Relaxed structures: Pm-3m KNiF3(100) on F-43m GaAs(100)

1 cell of KNiF3(100) on 2 of GaAs(100), with [01-1] along [001]; the film is strained by +0.5% and +0.5% in the plane and −0.1% along its normal. The learned potential PET-MAD placed the film on the substrate, for up to three pairs of terminations. DFT then relaxed up to 6 Å on each side of the interface, with the rest of the substrate held and the rest of the film rigid, and the same atoms of each slab alone.

The interface (16 As, 30 F, 16 Ga, 10 K and 10 Ni atoms), relaxed in r2SCAN+rVV10:
82
Lattice="3.9949 3.9949 0 -3.9949 3.9949 0 0 0 53.76" pbc="T T F"
As -0.006 2.286 6.649
Ga -3.994 3.994 6.554
As -0.003 5.702 6.649
Ga 1.994 1.995 8.156
Ga 1.993 5.991 8.155
As -2 3.992 9.604
As 1.999 3.991 9.603
Ga 0 0 11.011
Ga 0 3.995 11.011
As 0 1.998 12.424
As 0 5.992 12.424
Ga -1.998 1.998 13.836
Ga 1.998 1.998 13.836
As -1.998 3.995 15.249
As 1.997 3.995 15.249
Ga 0 0 16.661
Ga 0 3.995 16.661
As 0 1.998 18.074
As 0 5.992 18.074
Ga -1.998 1.998 19.486
Ga 1.998 1.998 19.486
As -1.998 3.995 20.898
As 1.997 3.995 20.898
Ga 0 0.005 22.339
Ga 0 3.999 22.318
As -0.002 2.02 23.755
As -0.002 5.981 23.755
Ga -2.001 2.004 25.198
Ga 1.995 2.004 25.198
As -2.287 4.003 26.676
As 2.276 4.002 26.677
Ga -0.006 4.002 27.141
F -0.006 4.018 29.104
Ni -2.102 4.018 29.309
Ni 2.091 4.018 29.309
F -2.002 2.021 29.386
F 1.991 2.021 29.386
F -0.006 0.025 29.625
K -0.006 2.032 31.342
F -1.882 4.021 31.309
F 1.87 4.021 31.309
K -0.006 6.01 31.343
F -0.007 0.027 33.273
F -2.004 2.026 33.317
F 1.99 2.026 33.317
Ni -1.997 4.023 33.303
Ni 1.984 4.023 33.303
F -0.007 4.024 33.364
K -0.007 2.026 35.291
F -2.004 4.023 35.291
F 1.991 4.023 35.291
K -0.007 6.021 35.291
F -0.007 0.029 37.277
F -2.004 2.026 37.277
F 1.991 2.026 37.277
Ni -2.004 4.023 37.277
F -0.007 4.023 37.277
Ni 1.991 4.023 37.277
K -0.007 2.026 39.262
F -2.004 4.023 39.262
F 1.991 4.023 39.262
K -0.007 6.021 39.262
F -0.007 0.029 41.247
F -2.004 2.026 41.247
F 1.991 2.026 41.247
Ni -2.004 4.023 41.247
F -0.007 4.023 41.247
Ni 1.991 4.023 41.247
K -0.009 2.025 43.204
F -2.005 4.023 43.221
F 1.989 4.023 43.219
K -0.009 6.02 43.201
F -0.009 0.028 45.183
F -2.006 2.026 45.183
F 1.988 2.026 45.182
Ni -2.006 4.024 45.202
F -0.009 4.022 45.182
Ni 1.99 4.024 45.201
K -0.004 2.026 47.076
K -0.007 6.019 47.074
F -2.007 4.024 47.168
F 1.986 4.022 47.167

The strained slab of Pm-3m KNiF3(100) alone (30 F, 10 K and 10 Ni atoms), relaxed in r2SCAN+rVV10:
50
Lattice="3.9949 3.9949 0 -3.9949 3.9949 0 0 0 32" pbc="T T F"
F -0.01 0.034 7.091
F -2.008 2.033 7.089
F 1.987 2.033 7.089
Ni -2.008 4.03 7.147
F -0.01 4.03 7.088
Ni 1.987 4.03 7.147
K -0.009 2.031 9.034
K -0.009 6.027 9.034
F -2.006 4.029 9.095
F 1.987 4.029 9.095
F -0.009 0.033 11.069
F -2.006 2.03 11.07
F 1.989 2.03 11.07
Ni -2.006 4.028 11.075
F -0.008 4.027 11.071
Ni 1.989 4.028 11.075
K -0.007 2.029 13.051
F -2.005 4.026 13.051
F 1.99 4.026 13.051
K -0.007 6.024 13.051
F -0.007 0.031 15.036
F -2.005 2.029 15.036
F 1.99 2.029 15.036
Ni -2.005 4.026 15.036
F -0.007 4.026 15.036
Ni 1.99 4.026 15.036
K -0.007 2.029 17.022
F -2.005 4.026 17.022
F 1.99 4.026 17.022
K -0.007 6.024 17.022
F -0.007 0.031 19.007
F -2.005 2.029 19.007
F 1.99 2.029 19.007
Ni -2.005 4.026 19.007
F -0.007 4.026 19.007
Ni 1.99 4.026 19.007
K -0.01 2.027 20.963
F -2.006 4.026 20.98
F 1.988 4.026 20.979
K -0.01 6.023 20.961
F -0.009 0.031 22.943
F -2.006 2.029 22.942
F 1.988 2.028 22.942
F -0.009 4.025 22.942
Ni -2.007 4.027 22.962
Ni 1.989 4.027 22.961
K -0.005 2.029 24.835
K -0.008 6.022 24.834
F -2.007 4.027 24.928
F 1.986 4.025 24.926

The interface (16 As, 30 F, 16 Ga, 10 K and 10 Ni atoms), relaxed in r2SCAN+rVV10:
82
Lattice="3.9949 3.9949 0 -3.9949 3.9949 0 0 0 53.76" pbc="T T F"
Ga -3.994 3.994 6.501
As -0.006 2.286 6.596
As -0.003 5.702 6.596
Ga 1.994 1.995 8.104
Ga 1.993 5.991 8.103
As -2 3.992 9.551
As 1.999 3.991 9.55
Ga 0 0 10.959
Ga 0 3.995 10.959
As 0 1.998 12.371
As 0 5.992 12.371
Ga -1.998 1.998 13.784
Ga 1.998 1.998 13.784
As -1.998 3.995 15.196
As 1.997 3.995 15.196
Ga 0 0 16.608
Ga 0 3.995 16.608
As 0 1.998 18.021
As 0 5.992 18.021
Ga -1.998 1.998 19.433
Ga 1.998 1.998 19.433
As -1.998 3.995 20.846
As 1.997 3.995 20.846
Ga 0 0.003 22.258
Ga 0 3.997 22.252
As -0.001 2.004 23.662
As -0.001 5.992 23.662
Ga -1.998 2.004 25.079
Ga 1.996 2.004 25.079
As -2.271 4.001 26.574
As 2.268 4.001 26.574
Ga -0.001 4.007 27.087
F 0 4.023 29.235
F -0.001 0.038 29.466
K -1.998 2.025 29.469
K 1.998 2.026 29.469
Ni 0 4.028 31.347
Ni 0 0.034 31.366
F 0 2.051 31.374
F -1.978 4.027 31.376
F 1.978 4.027 31.378
F 0 6.005 31.368
F 0 4.031 33.347
F 0.001 0.032 33.355
K -1.997 2.031 33.359
K 1.998 2.031 33.359
Ni 0.001 0.034 35.334
F 0.001 2.032 35.334
F -1.997 4.029 35.334
Ni 0.001 4.029 35.334
F 1.998 4.029 35.334
F 0.001 6.027 35.334
F 0.001 0.034 37.319
K -1.997 2.032 37.319
K 1.998 2.032 37.319
F 0.001 4.029 37.319
Ni 0.001 0.034 39.305
F 0.001 2.032 39.305
F -1.997 4.029 39.305
Ni 0.001 4.029 39.305
F 1.998 4.029 39.305
F 0.001 6.027 39.305
F 0.001 0.034 41.29
K -1.997 2.032 41.29
K 1.998 2.032 41.29
F 0.001 4.029 41.29
Ni 0 0.035 43.256
F 0 2.032 43.265
F -1.999 4.028 43.266
Ni -0.001 4.031 43.256
F 1.997 4.031 43.267
F -0.003 6.028 43.265
F -0.002 0.034 45.226
F -0.001 4.03 45.227
K -1.997 2.035 45.284
K 1.999 2.032 45.286
Ni -0.001 0.036 47.157
Ni -0.002 4.03 47.157
F -0.004 2.033 47.267
F -1.998 4.03 47.266
F 1.996 4.03 47.266
F -0.003 6.028 47.267

The strained slab of Pm-3m KNiF3(100) alone (30 F, 10 K and 10 Ni atoms), relaxed in r2SCAN+rVV10:
50
Lattice="3.9949 3.9949 0 -3.9949 3.9949 0 0 0 32" pbc="T T F"
F -0.003 0.037 7.051
F -0.003 4.032 7.051
K -2 2.034 7.186
K 1.995 2.034 7.186
Ni -0.002 0.037 9.021
F -0.002 2.035 9.05
F -2 4.032 9.05
Ni -0.002 4.032 9.021
F 1.995 4.032 9.05
F -0.002 6.03 9.05
F -0.001 0.037 11.015
K -1.998 2.035 11.037
K 1.997 2.035 11.037
F -0.001 4.032 11.015
Ni 0.001 0.038 12.995
F 0.001 2.035 12.995
F -1.997 4.033 12.995
Ni 0.001 4.033 12.995
F 1.998 4.033 12.995
F 0.001 6.03 12.995
F 0.001 0.038 14.98
K -1.997 2.035 14.98
K 1.998 2.035 14.98
F 0.001 4.033 14.98
Ni 0.001 0.038 16.965
F 0.001 2.035 16.965
F -1.997 4.033 16.965
Ni 0.001 4.033 16.965
F 1.998 4.033 16.965
F 0.001 6.03 16.965
F 0.001 0.038 18.95
K -1.997 2.035 18.95
K 1.998 2.035 18.95
F 0.001 4.033 18.95
Ni 0.001 0.039 20.916
F 0.001 2.035 20.925
F -1.999 4.032 20.927
Ni 0 4.034 20.917
F 1.997 4.034 20.927
F -0.002 6.032 20.926
F -0.002 0.038 22.887
K -1.997 2.039 22.944
K 1.999 2.035 22.947
F -0.001 4.033 22.887
Ni 0 0.04 24.817
Ni -0.002 4.034 24.817
F -0.004 2.037 24.928
F -1.998 4.033 24.926
F 1.996 4.034 24.926
F -0.003 6.031 24.928

The interface (16 As, 30 F, 16 Ga, 10 K and 10 Ni atoms), relaxed in r2SCAN+rVV10:
82
Lattice="3.9949 3.9949 0 -3.9949 3.9949 0 0 0 57.6" pbc="T T F"
As 0.002 5.972 6.876
Ga -1.498 5.989 8.661
Ga 1.494 5.989 8.668
As -1.999 3.994 9.988
As 1.998 3.991 9.989
Ga 0 0.022 11.421
Ga -0.001 3.974 11.42
As 0 1.998 12.836
As 0 5.992 12.836
Ga -1.998 1.998 14.248
Ga 1.998 1.998 14.248
As -1.998 3.995 15.661
As 1.997 3.995 15.661
Ga 0 0 17.073
Ga 0 3.995 17.073
As 0 1.998 18.485
As 0 5.992 18.485
Ga -1.998 1.998 19.898
Ga 1.998 1.998 19.898
As -1.998 3.995 21.31
As 1.997 3.995 21.31
Ga 0 0 22.723
Ga 0 3.995 22.723
As 0.004 1.999 24.144
As 0 5.993 24.125
Ga 1.981 5.996 25.545
Ga -1.975 5.996 25.552
As -2.001 3.995 26.983
As 2 4.004 26.983
Ga -0.001 0.529 28.322
Ga 0 3.496 28.313
As 0.035 2.022 30.113
F 0.052 3.818 32.845
F 0.048 7.801 32.846
K -1.928 5.802 32.96
K 2.022 5.8 32.961
F 0.051 1.811 34.842
F -1.946 3.808 34.846
Ni 0.051 3.807 34.812
F 2.049 3.807 34.849
Ni 0.051 7.805 34.811
F 0.051 5.806 34.853
F 0.052 3.806 36.809
K -1.944 5.806 36.824
K 2.05 5.806 36.825
F 0.054 7.806 36.809
F 0.053 1.811 38.794
F -1.944 3.808 38.794
Ni 0.053 3.808 38.794
F 2.051 3.808 38.794
F 0.053 5.806 38.794
Ni 0.053 7.803 38.794
F 0.053 3.808 40.779
K -1.944 5.806 40.779
K 2.051 5.806 40.779
F 0.053 7.803 40.779
F 0.053 1.811 42.764
F -1.944 3.808 42.764
Ni 0.053 3.808 42.764
F 2.051 3.808 42.764
F 0.053 5.806 42.764
Ni 0.053 7.803 42.764
F 0.053 3.808 44.749
K -1.944 5.806 44.749
K 2.051 5.806 44.749
F 0.053 7.803 44.749
F 0.053 1.811 46.725
F -1.946 3.807 46.726
Ni 0.052 3.81 46.716
F 2.05 3.81 46.726
F 0.05 5.807 46.725
Ni 0.053 7.804 46.715
F 0.052 3.809 48.687
K -1.944 5.806 48.746
K 2.051 5.81 48.743
F 0.051 7.804 48.686
Ni 0.051 3.81 50.616
Ni 0.052 7.805 50.617
F 0.049 1.812 50.727
F -1.946 3.809 50.725
F 2.049 3.809 50.725
F 0.05 5.807 50.727
